Relaxed point defects in BeSiN2 (I-42d)

Each is one defect in a periodic cell, named by the atoms that it adds and removes. Nearby atoms may have rearranged, and its site needn't be the most stable one. Unless it was free, the lattice is the bulk crystal's, which may come from another functional.

One interstitial H atom (Be6HN12Si6, net moment 0.9 μB), relaxed in r2SCAN with the lattice free:
25
Lattice="1.9996 -2.0605 -4.0799 8.2159 4.1621 0.0883 20.4919 4.2581 0.1797" pbc="T T T"
Si 8.315 0.126 -4.009
Be 18.488 2.183 -3.925
H 14.919 2.766 -3.303
N 3.13 -1.016 -3.105
N 9.27 1.103 -2.966
N 13.281 1.087 -2.957
N 19.536 3.201 -2.929
N 15.581 3.33 -2.773
N 25.632 5.307 -2.841
Si 8.258 2.128 -1.976
Be 6.195 0.106 -1.917
Si 12.299 2.141 -1.929
Be 18.537 4.228 -1.889
Be 22.569 4.226 -1.879
Si 24.733 6.313 -1.749
N 9.257 3.107 -0.957
N 7.241 1.131 -0.939
N 13.405 3.146 -0.943
N 19.533 5.222 -0.862
N 17.503 3.173 -0.845
N 23.627 5.352 -0.835
Be 11.961 3.809 -0.292
Be 0.083 0.003 -0.035
Si 10.332 2.136 0.03
Si 22.619 6.342 0.199
